Relaxed point defects in Ag2GeTeO6 (R3)

Each is one defect in a periodic cell, named by the atoms that it adds and removes. Nearby atoms may have rearranged, and its site needn't be the most stable one. Unless it was free, the lattice is the bulk crystal's, which may come from another functional.

Ag in place of one Te atom (Ag13Ge6O36Te5, charge -3), loosely relaxed in r2SCAN:
60
Lattice="-2.5575 -7.3828 5.6811 -7.6724 1.4766 5.6811 -7.6724 -1.4766 -5.6811" pbc="T T T"
O -9.444 -4.254 -2.296
O -9.659 -1.476 -2.151
O -4.343 -1.357 -2.239
O -6.442 -3.007 -1.828
Ag -7.654 -1.404 -0.858
Ag -10.133 -5.844 -0.847
Ag -12.882 -1.507 -0.726
Ag -7.595 -4.374 -0.272
Ag -5.067 -0.134 -0.085
Ag -10.293 -0.064 -0.028
O -3.614 -2.638 1.237
O -1.148 -1.515 1.213
O -8.66 -6.084 1.26
O -10.874 -4.486 1.286
O -5.691 -4.452 1.283
O -8.645 -2.761 1.291
O -13.67 -2.572 1.344
O -6.181 -1.689 1.323
O -8.321 -0.083 1.318
O -11.154 -7.183 1.368
O -11.231 -1.657 1.377
O -13.364 0.007 1.36
O -3.223 0.014 1.366
Te -7.618 -7.344 2.32
Te -10.251 -2.975 2.344
Ag -15.462 -2.882 2.263
Te -12.79 -7.388 2.419
Ge -10.208 -5.912 2.416
Ge -5.057 -5.879 2.378
Te -5.137 -2.94 2.35
Ge -7.709 -1.525 2.443
Ge -2.584 -1.463 2.416
Ge -12.846 -1.478 2.608
O -6.656 -6.045 3.392
O -14.811 -4.471 3.38
O -9.608 -4.448 3.416
O -4.465 -4.413 3.431
O -4.212 -1.655 3.448
O -14.366 -7.149 3.512
O -9.17 -7.111 3.459
O -11.756 -6.151 3.52
O -11.746 -2.767 3.536
O -6.706 -2.78 3.469
O -9.257 -1.74 3.467
O -7.152 -0.047 3.513
Ag -12.955 -4.462 4.71
Ag -7.629 -4.626 4.858
Ag -10.096 -0.013 4.889
Ag -17.84 -7.325 5.672
Ag -10.204 -2.855 5.75
Ag -5.355 -2.865 5.721
O -8.212 -3.394 6.599
O -13.708 -5.623 6.922
O -11.204 -4.688 6.937
O -6.027 -4.671 7.014
O -8.574 -5.938 7.088
Te -10.22 -5.962 8.025
Ge -7.683 -4.4 8.017
O -11.817 -5.688 9.112
O -9.289 -4.669 9.102

Ag in place of one Te atom (Ag13Ge6O36Te5, charge -1), loosely relaxed in r2SCAN:
60
Lattice="-2.5575 -7.3828 5.6811 -7.6724 1.4766 5.6811 -7.6724 -1.4766 -5.6811" pbc="T T T"
O -9.327 -4.276 -2.261
O -6.693 -3.084 -2.254
O -9.615 -1.489 -2.222
O -4.484 -1.459 -2.213
Ag -10.215 -5.814 -0.86
Ag -7.615 -1.542 -0.866
Ag -12.819 -1.515 -0.779
Ag -7.679 -4.43 -0.157
Ag -15.335 -0.006 0.013
Ag -10.227 -0.014 -0.044
O -13.63 -2.663 1.209
O -1.103 -1.649 1.183
O -11.173 -7.141 1.305
O -8.671 -6.09 1.318
O -10.817 -4.471 1.312
O -5.739 -4.466 1.312
O -8.624 -2.731 1.311
O -3.567 -2.711 1.263
O -11.202 -1.663 1.324
O -6.156 -1.677 1.291
O -13.336 0.002 1.28
O -8.283 -0.03 1.31
O -3.176 -0.043 1.304
Te -12.79 -7.408 2.348
Ag -15.337 -2.96 2.272
Te -5.135 -2.944 2.338
Te -7.659 -7.374 2.353
Ge -10.223 -5.914 2.446
Te -10.231 -2.955 2.363
Ge -12.807 -1.484 2.434
Ge -7.687 -1.476 2.436
Ge -2.533 -1.513 2.415
Ge -5.114 -5.891 2.452
O -14.671 -4.475 3.45
O -4.156 -1.69 3.443
O -14.363 -7.197 3.473
O -9.236 -7.171 3.475
O -11.806 -6.15 3.473
O -6.703 -6.111 3.484
O -9.63 -4.431 3.482
O -4.525 -4.409 3.473
O -11.8 -2.746 3.481
O -6.698 -2.732 3.465
O -9.255 -1.699 3.477
O -7.085 -0.002 3.471
Ag -12.875 -4.476 4.82
Ag -7.691 -4.377 4.921
Ag -10.194 -0.009 4.91
Ag -7.669 -7.374 5.64
Ag -5.126 -2.951 5.681
Ag -10.225 -2.95 5.687
O -8.272 -3.109 6.9
O -8.628 -5.706 7.01
O -13.723 -5.646 6.996
O -6.112 -4.679 6.973
O -11.245 -4.633 6.994
Te -10.233 -5.903 8.044
Ge -7.668 -4.41 8.127
O -11.814 -5.687 9.16
O -9.264 -4.658 9.171

Ag in place of one Te atom (Ag13Ge6O36Te5, charge -2, atomic moments summing to 0.9 μB), loosely relaxed in r2SCAN:
60
Lattice="-2.5575 -7.3828 5.6811 -7.6724 1.4766 5.6811 -7.6724 -1.4766 -5.6811" pbc="T T T"
O -9.315 -4.233 -2.342
O -6.638 -3.045 -2.286
O -9.59 -1.518 -2.27
O -4.437 -1.457 -2.232
Ag -10.176 -5.749 -0.891
Ag -7.674 -1.594 -0.87
Ag -12.842 -1.581 -0.809
Ag -2.593 -1.476 -0.827
Ag -7.661 -4.497 -0.216
Ag -15.28 0 0.05
O -1.243 -1.618 0.992
O -13.567 -2.67 1.193
O -3.62 -2.717 1.221
O -11.203 -7.139 1.314
O -8.683 -6.114 1.327
O -10.818 -4.49 1.305
O -5.763 -4.461 1.328
O -8.603 -2.757 1.289
O -11.153 -1.663 1.312
O -6.17 -1.67 1.285
O -13.287 0.011 1.265
O -8.298 -0.022 1.299
O -3.273 0.007 1.323
Ag -15.277 -2.919 2.247
Te -10.21 -2.979 2.343
Te -5.146 -2.937 2.336
Ge -2.531 -1.511 2.321
Te -12.811 -7.417 2.381
Te -7.647 -7.374 2.36
Ge -10.229 -5.943 2.447
Ge -12.766 -1.483 2.404
Ge -7.694 -1.473 2.417
Ge -5.12 -5.877 2.453
O -4.148 -1.692 3.411
O -14.359 -7.241 3.538
O -9.224 -7.197 3.484
O -11.782 -6.185 3.509
O -6.713 -6.095 3.491
O -9.617 -4.456 3.464
O -4.53 -4.4 3.479
O -11.77 -2.746 3.46
O -6.705 -2.727 3.462
O -9.243 -1.73 3.46
O -7.111 -0.015 3.469
O -14.747 -4.554 3.683
Ag -12.774 -4.437 4.81
Ag -7.699 -4.344 4.969
Ag -12.816 -7.353 5.635
Ag -7.718 -7.329 5.636
Ag -5.141 -3.018 5.671
Ag -10.155 -2.895 5.716
O -13.722 -5.626 7.004
O -11.236 -4.613 7.001
O -8.239 -3.125 6.968
O -8.62 -5.7 7.07
O -6.109 -4.624 7.084
Te -10.243 -5.906 8.055
Ge -7.673 -4.381 8.244
O -11.836 -5.683 9.144
O -9.303 -4.687 9.228

Te in place of one O atom (Ag12Ge6O35Te7, charge +2, atomic moments summing to 1.7 μB), loosely relaxed in r2SCAN:
60
Lattice="-2.5575 -7.3828 5.6811 -7.6724 1.4766 5.6811 -7.6724 -1.4766 -5.6811" pbc="T T T"
O -6.599 -3.089 -2.366
O -9.178 -4.165 -2.183
O -9.633 -1.478 -2.071
Ag -10.416 -5.822 -0.894
Ag -12.712 -1.556 -0.915
Ag -7.651 -1.735 -0.826
Ag -7.843 -4.492 -0.119
Ag -12.76 -4.516 0.026
Ag -10.006 -0.015 0.205
O -5.703 -4.223 0.958
O -11.206 -1.817 1.101
O -13.402 -0.101 1.063
O -8.737 -6.142 1.225
O -13.75 -2.782 1.204
O -10.783 -4.527 1.331
O -8.535 -2.701 1.271
O -3.414 -2.603 1.262
O -1.006 -1.605 1.325
O -6.038 -1.537 1.329
O -8.097 0.002 1.404
O -11.208 -7.157 1.513
O -3.218 0.118 1.549
O -13.746 -6.022 1.607
Ge -5.203 -5.712 1.861
Te -7.644 -7.46 2.046
Te -5.055 -2.879 2.243
Ge -12.742 -1.53 2.219
Te -10.155 -2.962 2.263
Te -15.319 -2.91 2.319
Ge -10.144 -5.917 2.493
Ge -7.596 -1.466 2.471
Ge -2.497 -1.455 2.516
Te -12.737 -7.267 2.682
O -6.462 -6.234 3.131
O -4.498 -4.488 3.148
O -11.975 -0.017 3.072
O -9.051 -7.211 3.402
O -9.505 -4.404 3.443
O -6.634 -2.832 3.369
O -11.726 -2.669 3.36
O -9.233 -1.703 3.418
O -4.075 -1.786 3.5
O -14.719 -4.28 3.556
O -11.599 -6.121 3.722
O -7.009 -0.135 3.659
O -14.275 -7.03 3.787
Ag -12.673 -4.287 4.614
Ag -7.484 -4.337 4.847
Ag -10.593 -0.524 4.822
Te -5.882 -6.746 5.213
Ag -8.619 -6.907 5.586
Ag -10.046 -3.353 5.631
Ag -2.803 -7.271 5.671
O -13.865 -5.514 6.53
O -11.284 -4.767 6.947
O -8.288 -3.007 7.097
O -8.65 -5.654 7.38
Te -10.287 -5.912 8.419
Ge -7.671 -4.359 8.38
O -9.182 -4.549 9.463

Te in place of one O atom (Ag12Ge6O35Te7, charge +4), loosely relaxed in r2SCAN:
60
Lattice="-2.5575 -7.3828 5.6811 -7.6724 1.4766 5.6811 -7.6724 -1.4766 -5.6811" pbc="T T T"
O -4.431 -1.45 -2.314
O -9.281 -4.195 -2.224
O -6.693 -3.141 -2.214
O -9.734 -1.508 -2.191
Ag -10.308 -5.812 -0.857
Ag -7.771 -1.565 -0.883
Ag -12.743 -1.595 -0.801
Ag -7.828 -4.427 -0.065
Ag -5.186 -0.172 -0.134
Ag -10.29 -8.738 -0.004
Ag -12.761 -4.409 -0.022
Ag -10.207 -0.103 0.087
O -5.638 -4.32 0.962
O -3.49 -2.569 1.175
O -13.412 -0.105 1.246
O -8.739 -6.137 1.309
O -13.737 -2.772 1.346
O -8.645 -2.76 1.311
O -11.252 -1.742 1.312
O -6.14 -1.655 1.266
O -1.002 -1.626 1.313
O -8.208 -0.114 1.294
O -3.189 0.201 1.288
O -10.86 -4.53 1.411
O -11.218 -7.153 1.517
O -13.701 -5.907 1.618
Ge -5.216 -5.773 1.945
Te -7.696 -7.45 2.222
Te -5.067 -2.911 2.226
Te -10.237 -2.991 2.374
Te -15.36 -2.919 2.365
Ge -7.654 -1.589 2.425
Ge -12.788 -1.524 2.444
Ge -2.535 -1.491 2.416
Te -12.798 -7.265 2.627
Ge -10.176 -5.909 2.567
O -4.438 -4.519 3.154
O -6.499 -6.13 3.271
O -6.632 -2.862 3.369
O -4.14 -1.724 3.413
O -9.097 -7.168 3.537
O -9.59 -4.413 3.538
O -11.762 -2.69 3.534
O -9.198 -1.744 3.489
O -7.04 -0.076 3.499
O -14.416 -7.119 3.648
O -14.879 -4.348 3.618
O -11.682 -6.19 3.748
Ag -9.94 0.083 4.409
Ag -12.793 -4.39 4.636
Ag -7.724 -4.175 4.954
Te -5.273 -6.306 5.112
Ag -10.308 -2.976 5.714
O -13.836 -5.627 6.736
O -8.454 -5.68 6.977
O -11.259 -4.894 7.094
O -8.298 -3 7.057
Te -10.009 -6.052 7.951
Ge -7.662 -4.346 8.258
O -9.346 -4.717 9.162

Te in place of one O atom (Ag12Ge6O35Te7, charge +6), loosely relaxed in r2SCAN:
60
Lattice="-2.5575 -7.3828 5.6811 -7.6724 1.4766 5.6811 -7.6724 -1.4766 -5.6811" pbc="T T T"
O -6.62 -3.07 -2.427
O -9.191 -4.208 -2.212
O -9.639 -1.481 -2.117
Ag -12.697 -1.496 -0.967
Ag -10.368 -5.871 -0.942
Ag -3.585 -2.184 -0.813
Ag -7.738 -1.816 -0.849
Ag -7.818 -4.481 -0.127
Ag -12.694 -4.481 0.031
Ag -10.106 -0.127 0.112
O -5.713 -4.192 1.032
O -13.297 -0.108 0.968
O -13.763 -2.771 1.139
O -11.207 -1.875 1.123
O -8.674 -6.137 1.175
O -8.538 -2.665 1.307
O -3.494 -2.583 1.27
O -1.051 -1.628 1.298
O -10.753 -4.546 1.358
O -6.111 -1.443 1.421
O -8.173 0.039 1.367
O -11.137 -7.189 1.476
O -3.207 0.105 1.483
Te -7.593 -7.459 1.987
Ge -5.201 -5.651 1.979
Ge -12.751 -1.58 2.168
Te -10.154 -2.991 2.308
Te -15.327 -2.909 2.269
Te -5.14 -2.81 2.317
Ge -10.076 -5.92 2.478
Ge -2.496 -1.482 2.518
Ge -7.72 -1.447 2.536
Te -12.674 -7.264 2.624
O -11.944 -0.064 3.013
O -6.452 -6.285 3.201
O -8.998 -7.257 3.338
O -4.578 -4.411 3.26
O -11.764 -2.689 3.422
O -9.454 -4.427 3.466
O -14.709 -4.295 3.498
O -6.672 -2.681 3.492
O -9.318 -1.678 3.463
O -4.092 -1.703 3.5
O -14.276 -7.031 3.659
O -11.559 -6.145 3.691
O -7.237 0.092 3.691
Ag -12.695 -4.36 4.627
Ag -7.345 -4.495 4.775
Te -5.641 -6.936 5.211
Ag -8.376 -7.272 5.425
Ag -9.986 -3.302 5.59
Ag -2.706 -7.323 5.709
O -13.715 -5.487 6.583
O -8.236 -3.023 7.017
O -8.414 -5.689 7.08
O -11.199 -4.726 7.237
O -5.971 -4.564 7.166
Te -9.982 -5.92 8.065
Ge -7.557 -4.325 8.23
O -9.216 -4.622 9.225

Te in place of one O atom (Ag12Ge6O35Te7, charge -2), loosely relaxed in r2SCAN:
60
Lattice="-2.5575 -7.3828 5.6811 -7.6724 1.4766 5.6811 -7.6724 -1.4766 -5.6811" pbc="T T T"
O -4.577 -1.304 -2.481
O -6.623 -3.079 -2.209
O -9.168 -4.224 -2.038
O -9.598 -1.459 -1.937
Ag -10.527 -6.153 -0.804
Ag -12.741 -1.559 -0.835
Ag -7.457 -1.361 -0.834
Ag -7.679 -4.425 -0.014
O -8.979 -6.103 1.068
O -5.612 -4.332 1.07
O -13.499 -0.02 1.114
O -8.621 -2.735 1.237
O -5.984 -1.665 1.249
O -11.249 -1.642 1.194
O -8.035 -0.127 1.184
O -13.738 -2.693 1.323
O -10.974 -4.391 1.365
O -3.341 -2.714 1.428
O -11.276 -7.155 1.505
O -0.976 -1.599 1.509
O -3.241 -0.042 1.69
Te -7.841 -7.279 2.075
Ge -5.26 -5.86 2.167
Te -10.218 -2.874 2.288
Te -5.034 -2.939 2.289
Ge -12.8 -1.372 2.321
Ge -7.581 -1.504 2.368
Ge -10.337 -5.828 2.456
Te -15.304 -2.904 2.451
Te -12.804 -7.377 2.616
Ge -2.496 -1.47 2.671
O -7.053 -5.729 2.871
O -4.522 -4.443 3.288
O -6.673 -2.844 3.339
O -9.274 -7.077 3.358
O -9.65 -4.34 3.44
O -11.745 -2.51 3.437
O -9.198 -1.643 3.366
O -6.842 -0.165 3.425
O -14.635 -4.336 3.539
O -11.801 -6.063 3.644
O -4.106 -1.818 3.599
O -14.353 -7.09 3.694
Te -4.986 -6.964 4.576
Ag -7.472 -4.615 4.823
Ag -12.637 -4.202 4.768
Ag -10.643 -0.704 4.959
Ag -7.726 1.337 5.608
Ag -7.562 -7.275 5.703
Ag -9.974 -3.366 5.687
Ag -5.215 -3.056 5.65
Ag -12.61 -7.264 5.84
O -13.929 -5.587 6.678
O -11.407 -4.727 6.842
O -8.609 -5.583 7.074
O -8.217 -2.925 7.077
O -6.1 -4.617 7.194
Te -10.199 -5.944 8.154
Ge -7.642 -4.371 8.25
O -9.129 -4.556 9.271

Te in place of one O atom (Ag12Ge6O35Te7, charge +3, atomic moments summing to 0.8 μB), loosely relaxed in r2SCAN:
60
Lattice="-2.5575 -7.3828 5.6811 -7.6724 1.4766 5.6811 -7.6724 -1.4766 -5.6811" pbc="T T T"
O -6.617 -3.137 -2.33
O -9.201 -4.207 -2.243
O -9.619 -1.53 -2.104
Ag -10.411 -5.803 -0.894
Ag -12.705 -1.666 -0.865
Ag -7.675 -1.756 -0.824
Ag -7.873 -4.501 -0.112
Ag -10.03 -0.056 0.181
O -5.675 -4.268 0.931
O -13.395 -0.127 1.118
O -8.734 -6.172 1.231
O -13.712 -2.81 1.243
O -3.435 -2.585 1.17
O -11.206 -1.799 1.171
O -10.803 -4.534 1.343
O -8.561 -2.73 1.292
O -0.983 -1.656 1.28
O -6.079 -1.567 1.273
O -8.122 -0.022 1.409
O -11.204 -7.167 1.519
O -3.184 0.123 1.491
O -13.735 -6.058 1.617
Ge -5.216 -5.719 1.908
Te -7.649 -7.477 2.087
Te -5.041 -2.874 2.191
Te -10.174 -2.985 2.302
Te -15.307 -2.948 2.314
Ge -12.736 -1.538 2.302
Ge -2.493 -1.481 2.436
Ge -10.155 -5.925 2.493
Ge -7.588 -1.517 2.45
Te -12.73 -7.31 2.692
O -4.484 -4.471 3.137
O -6.522 -6.165 3.153
O -11.994 -0.005 3.168
O -6.606 -2.84 3.35
O -9.073 -7.221 3.417
O -11.717 -2.686 3.422
O -4.073 -1.762 3.427
O -9.521 -4.425 3.457
O -9.197 -1.718 3.45
O -14.752 -4.329 3.575
O -6.967 -0.147 3.644
O -11.615 -6.15 3.737
O -14.299 -7.092 3.778
Ag -10.052 0.025 4.467
Ag -12.696 -4.334 4.628
Ag -7.727 -4.082 4.944
Te -5.926 -6.535 5.212
Ag -8.622 -6.901 5.535
Ag -2.782 -7.276 5.694
Ag -5.128 -3.11 5.7
Ag -10.299 -3.043 5.75
O -13.823 -5.563 6.607
O -11.246 -4.798 7.085
O -8.266 -3.057 7.072
O -8.6 -5.707 7.345
Te -10.217 -5.968 8.36
Ge -7.655 -4.398 8.371
O -9.243 -4.588 9.403

Te in place of one O atom (Ag12Ge6O35Te7, charge +1, atomic moments summing to 0.8 μB), loosely relaxed in r2SCAN:
60
Lattice="-2.5575 -7.3828 5.6811 -7.6724 1.4766 5.6811 -7.6724 -1.4766 -5.6811" pbc="T T T"
O -6.592 -3.084 -2.341
O -9.19 -4.147 -2.166
O -9.644 -1.484 -2.062
Ag -10.438 -5.814 -0.895
Ag -12.738 -1.577 -0.907
Ag -7.669 -1.723 -0.833
Ag -7.856 -4.498 -0.101
Ag -10.009 -0.013 0.218
O -5.718 -4.217 0.949
O -11.207 -1.822 1.096
O -13.42 -0.114 1.066
O -8.75 -6.162 1.216
O -13.752 -2.791 1.236
O -10.795 -4.54 1.319
O -8.54 -2.708 1.26
O -3.414 -2.601 1.257
O -0.995 -1.594 1.349
O -6.026 -1.541 1.328
O -8.085 -0.011 1.381
O -11.228 -7.164 1.518
O -3.243 0.139 1.567
O -13.74 -5.969 1.689
Ge -5.202 -5.725 1.813
Te -7.644 -7.477 2.04
Te -5.043 -2.892 2.234
Ge -12.737 -1.525 2.232
Te -10.161 -2.977 2.252
Te -15.321 -2.9 2.354
Ge -10.149 -5.936 2.487
Ge -7.587 -1.466 2.458
Ge -2.511 -1.449 2.508
Te -12.752 -7.267 2.701
O -6.454 -6.241 3.09
O -4.483 -4.509 3.114
O -11.975 -0.021 3.069
O -11.722 -2.683 3.348
O -9.052 -7.22 3.391
O -9.508 -4.418 3.425
O -6.629 -2.84 3.355
O -9.215 -1.735 3.408
O -4.079 -1.802 3.505
O -14.731 -4.263 3.603
O -11.584 -6.146 3.736
O -7.037 -0.133 3.651
O -14.275 -7.036 3.83
Ag -12.655 -4.297 4.599
Ag -7.527 -4.385 4.799
Ag -10.316 -0.401 4.797
Te -5.884 -6.709 5.204
Ag -8.587 -6.965 5.606
Ag -10.028 -3.257 5.644
Ag -2.811 -7.26 5.652
Ag -5.147 -3.072 5.698
O -13.894 -5.522 6.492
O -11.308 -4.761 6.838
O -8.297 -2.991 7.143
O -8.649 -5.627 7.396
Te -10.297 -5.893 8.401
Ge -7.676 -4.353 8.43
O -9.173 -4.553 9.512

Te in place of one O atom (Ag12Ge6O35Te7, charge +5, atomic moments summing to 0.8 μB), loosely relaxed in r2SCAN:
60
Lattice="-2.5575 -7.3828 5.6811 -7.6724 1.4766 5.6811 -7.6724 -1.4766 -5.6811" pbc="T T T"
O -6.612 -3.072 -2.42
O -9.186 -4.199 -2.213
O -9.643 -1.481 -2.104
Ag -12.703 -1.519 -0.961
Ag -10.374 -5.855 -0.914
Ag -3.586 -2.15 -0.804
Ag -7.736 -1.807 -0.847
Ag -7.812 -4.479 -0.132
Ag -12.713 -4.483 0.014
Ag -10.098 -0.121 0.116
O -5.704 -4.193 1.023
O -13.311 -0.103 0.977
O -13.76 -2.772 1.147
O -11.206 -1.874 1.115
O -8.687 -6.135 1.176
O -8.537 -2.673 1.313
O -3.482 -2.595 1.271
O -1.036 -1.628 1.297
O -10.758 -4.545 1.358
O -6.101 -1.458 1.427
O -8.175 0.024 1.381
O -11.146 -7.184 1.486
O -13.641 -6.025 1.51
O -3.18 0.094 1.483
Te -7.599 -7.453 1.986
Ge -5.205 -5.666 1.954
Ge -12.749 -1.567 2.166
Te -10.16 -2.988 2.306
Te -15.323 -2.908 2.274
Te -5.12 -2.824 2.319
Ge -10.089 -5.923 2.483
Ge -7.705 -1.463 2.54
Ge -2.488 -1.472 2.506
Te -12.686 -7.271 2.632
O -11.94 -0.051 3.005
O -6.45 -6.277 3.175
O -4.557 -4.432 3.238
O -9.003 -7.253 3.335
O -11.76 -2.675 3.403
O -9.473 -4.425 3.469
O -14.715 -4.297 3.502
O -6.66 -2.707 3.488
O -9.306 -1.683 3.464
O -4.078 -1.72 3.501
O -14.285 -7.032 3.669
O -11.565 -6.154 3.7
O -7.198 0.07 3.682
Ag -12.684 -4.341 4.626
Ag -7.431 -4.482 4.788
Te -5.627 -6.875 5.196
Ag -8.338 -7.314 5.429
Ag -10.023 -3.277 5.607
Ag -2.703 -7.302 5.696
O -13.74 -5.485 6.553
O -8.241 -3.02 7.022
O -8.418 -5.684 7.081
O -11.202 -4.752 7.219
Te -9.981 -5.932 8.07
Ge -7.557 -4.326 8.236
O -9.228 -4.623 9.227

Te in place of one Ag atom (Ag11Ge6O36Te7, charge +3), loosely relaxed in r2SCAN:
60
Lattice="-2.5575 -7.3828 5.6811 -7.6724 1.4766 5.6811 -7.6724 -1.4766 -5.6811" pbc="T T T"
O -9.266 -4.197 -2.183
O -6.839 -2.941 -2.177
O -9.358 -1.482 -2.178
O -4.513 -1.517 -2.175
Te -7.688 -1.492 -1.151
Ag -10.292 -5.929 -0.862
Ag -12.86 -1.517 -0.884
Ag -7.709 -4.666 0.026
O -10.841 -4.466 1.235
O -8.618 -2.733 1.188
O -11.241 -1.687 1.203
O -6.112 -1.701 1.219
O -8.228 -0.022 1.223
O -11.195 -7.121 1.312
O -5.727 -4.505 1.299
O -3.516 -2.738 1.257
O -1.032 -1.694 1.294
O -13.368 -0.033 1.313
O -13.775 -2.679 1.433
O -8.719 -6.178 1.482
O -3.097 -0.018 1.458
Te -12.791 -7.289 2.348
Te -15.422 -2.99 2.332
Te -5.135 -2.974 2.303
Te -10.211 -2.949 2.258
Te -7.61 -7.433 2.378
Ge -10.298 -5.841 2.406
Ge -2.591 -1.562 2.395
Ge -12.705 -1.465 2.374
Ge -7.66 -1.477 2.362
Ge -5.101 -5.903 2.477
O -9.638 -4.423 3.424
O -11.796 -2.728 3.399
O -6.703 -2.73 3.403
O -9.25 -1.7 3.358
O -4.139 -1.7 3.43
O -7.077 -0.016 3.412
O -9.401 -7.414 3.537
O -14.303 -7.164 3.529
O -6.739 -6.181 3.541
O -11.794 -6.113 3.514
O -14.769 -4.367 3.516
O -4.553 -4.413 3.48
Ag -7.681 -4.371 4.839
Ag -10.151 -0.08 4.818
Ag -12.726 -4.343 4.87
Ag -10.222 -2.997 5.591
Ag -5.189 -2.881 5.606
Ag -12.777 -7.26 5.709
Ag -7.517 -7.342 5.744
O -8.591 -5.659 7.006
O -13.744 -5.641 7.011
O -11.241 -4.623 7
O -6.14 -4.576 7.026
O -8.289 -3.015 7.002
Te -10.224 -5.905 8.012
Ge -7.692 -4.438 8.173
O -11.804 -5.713 9.147
O -9.251 -4.677 9.189
Ag -10.226 -5.889 11.303

Te in place of one Ge atom (Ag12Ge5O36Te7, charge +2), loosely relaxed in r2SCAN:
60
Lattice="-2.5575 -7.3828 5.6811 -7.6724 1.4766 5.6811 -7.6724 -1.4766 -5.6811" pbc="T T T"
O -9.245 -4.214 -2.231
O -6.711 -3.18 -2.216
O -9.662 -1.466 -2.195
O -4.518 -1.466 -2.208
Ag -7.689 -1.485 -0.951
Ag -10.2 -5.889 -0.809
Ag -12.715 -1.466 -0.799
Ag -2.605 -1.422 -0.801
Ag -7.652 -4.504 -0.088
Ag -10.222 -8.827 -0.012
O -11.181 -7.155 1.312
O -8.689 -6.106 1.316
O -10.841 -4.498 1.281
O -5.721 -4.46 1.317
O -13.728 -2.695 1.295
O -8.643 -2.732 1.295
O -3.474 -2.716 1.275
O -11.235 -1.678 1.32
O -6.099 -1.697 1.295
O -1.01 -1.67 1.285
O -13.374 -0.034 1.297
O -8.265 -0.012 1.292
O -3.16 -0.045 1.309
Te -12.795 -7.384 2.339
Te -7.676 -7.385 2.343
Te -10.331 -3.01 2.34
Te -5.014 -3.016 2.34
Te -15.345 -2.948 2.32
Ge -10.233 -5.937 2.45
Ge -5.14 -5.926 2.447
Te -7.669 -1.481 2.426
Ge -2.534 -1.463 2.442
Ge -12.812 -1.459 2.456
O -14.367 -7.163 3.463
O -9.232 -7.155 3.488
O -11.816 -6.134 3.467
O -6.699 -6.131 3.473
O -4.497 -4.46 3.486
O -14.736 -4.407 3.453
O -9.637 -4.412 3.457
O -6.678 -2.767 3.472
O -11.829 -2.732 3.494
O -9.276 -1.695 3.473
O -4.15 -1.717 3.453
O -7.049 0.021 3.468
Ag -12.811 -4.465 4.84
Ag -7.697 -4.502 4.881
Ag -12.845 -7.354 5.608
Ag -7.631 -7.344 5.618
Ag -10.203 -2.958 5.632
Ag -5.143 -2.956 5.66
O -13.738 -5.664 6.986
O -8.629 -5.663 6.992
O -11.265 -4.608 6.964
O -6.134 -4.645 6.969
O -8.255 -2.996 6.965
Te -10.225 -5.796 8.022
Ge -7.645 -4.409 8.127
O -11.791 -5.713 9.132
O -9.242 -4.624 9.164

Te in place of one Ge atom (Ag12Ge5O36Te7, charge +1, atomic moments summing to 0.8 μB), loosely relaxed in r2SCAN:
60
Lattice="-2.5575 -7.3828 5.6811 -7.6724 1.4766 5.6811 -7.6724 -1.4766 -5.6811" pbc="T T T"
O -9.237 -4.215 -2.227
O -6.713 -3.167 -2.221
O -9.657 -1.468 -2.193
O -4.517 -1.473 -2.217
Ag -7.686 -1.491 -0.917
Ag -10.199 -5.876 -0.8
Ag -12.711 -1.471 -0.803
Ag -2.603 -1.413 -0.801
Ag -7.655 -4.493 -0.079
O -11.179 -7.175 1.315
O -8.693 -6.108 1.316
O -10.866 -4.523 1.278
O -5.724 -4.465 1.316
O -13.736 -2.688 1.281
O -8.671 -2.748 1.293
O -3.454 -2.724 1.277
O -11.249 -1.681 1.308
O -6.075 -1.706 1.293
O -1.003 -1.66 1.289
O -13.379 -0.029 1.291
O -8.257 0.021 1.286
O -3.16 -0.047 1.311
Te -12.795 -7.387 2.344
Te -7.679 -7.385 2.344
Te -10.349 -3.026 2.334
Te -5.006 -3.016 2.342
Te -15.342 -2.943 2.321
Ge -10.239 -5.95 2.449
Ge -5.142 -5.923 2.444
Ge -12.816 -1.46 2.442
Te -7.669 -1.479 2.449
Ge -2.526 -1.466 2.442
O -14.37 -7.16 3.464
O -9.239 -7.171 3.487
O -11.819 -6.141 3.474
O -6.703 -6.134 3.475
O -4.477 -4.469 3.48
O -14.723 -4.401 3.453
O -9.656 -4.436 3.455
O -11.865 -2.754 3.473
O -6.641 -2.786 3.5
O -9.321 -1.727 3.494
O -4.128 -1.717 3.456
O -7.045 0.068 3.495
Ag -12.803 -4.462 4.854
Ag -7.717 -4.499 4.876
Ag -12.821 -7.36 5.617
Ag -7.647 -7.359 5.624
Ag -10.195 -2.96 5.616
Ag -5.154 -2.957 5.642
O -13.74 -5.664 6.984
O -8.615 -5.642 6.985
O -11.263 -4.589 6.963
O -6.122 -4.642 6.972
O -8.244 -2.985 6.96
Te -10.218 -5.783 8.021
Ge -7.637 -4.399 8.122
O -11.797 -5.702 9.127
O -9.238 -4.586 9.152
Ag -10.222 -5.877 11.327
